Relaxed point defects in Sc7Ir8K15O30 (C2/m)

Each is one defect in a periodic cell, named by the atoms that it adds and removes. Nearby atoms may have rearranged, and its site needn't be the most stable one. Unless it was free, the lattice is the bulk crystal's, which may come from another functional.

O in place of one Ir atom (Ir7K15O31Sc7, charge +1), loosely relaxed in r2SCAN:
60
Lattice="-1.4507 0 9.3567 0 9.6944 0 -8.7419 4.8472 0.1052" pbc="T T T"
Sc -0.03 6.453 0.019
Sc -8.724 4.869 0.114
Sc -8.733 8.079 0.126
O -7.369 6.454 0.28
O -7.359 9.7 0.26
O -7.334 12.93 0.265
K -5.305 4.883 1.033
K -5.387 8.068 1.041
K -5.375 11.299 1.041
O -3.378 3.271 1.764
Ir -1.985 4.852 1.843
O -3.368 6.447 1.785
Sc -1.995 8.078 1.848
O -3.397 9.686 1.758
Sc -1.986 1.63 1.878
O -0.58 6.468 2.046
O -0.595 3.226 2.055
O -0.629 9.703 2.066
K -7.303 6.499 3.034
K -7.361 12.935 2.956
K -7.329 9.64 3.084
O -5.215 8.052 3.544
Ir -4.072 3.225 3.744
O -5.41 4.827 3.681
Ir -4.055 9.678 3.736
O -5.404 11.304 3.702
O -2.771 4.83 3.793
Ir -4.085 6.452 3.778
O -2.766 1.624 3.913
O -2.736 8.053 3.89
K -0.816 6.441 4.641
K -0.82 9.635 4.689
K -9.379 8.1 4.805
O -7.612 6.221 5.573
O -4.681 6.156 5.624
O -4.806 9.821 5.618
O -7.513 12.926 5.586
O -4.801 3.215 5.68
Ir -6.146 4.845 5.666
O -7.616 9.915 5.749
Ir -6.178 11.327 5.685
O -5.236 8.582 6.228
K -2.825 1.619 6.543
K -2.737 4.773 6.508
K -2.806 8.021 6.504
O -9.61 4.829 7.445
O -9.593 8.076 7.419
O -9.56 11.298 7.429
Sc -8.16 6.489 7.533
Ir -8.198 9.693 7.6
Sc -8.213 12.961 7.615
O -6.775 4.849 7.705
O -6.822 11.302 7.695
O -7.015 8.184 7.935
K -4.883 6.598 8.234
K -4.82 3.283 8.413
K -4.904 9.727 8.45
O -2.875 1.636 9.226
O -2.848 4.861 9.155
O -2.863 8.071 9.219
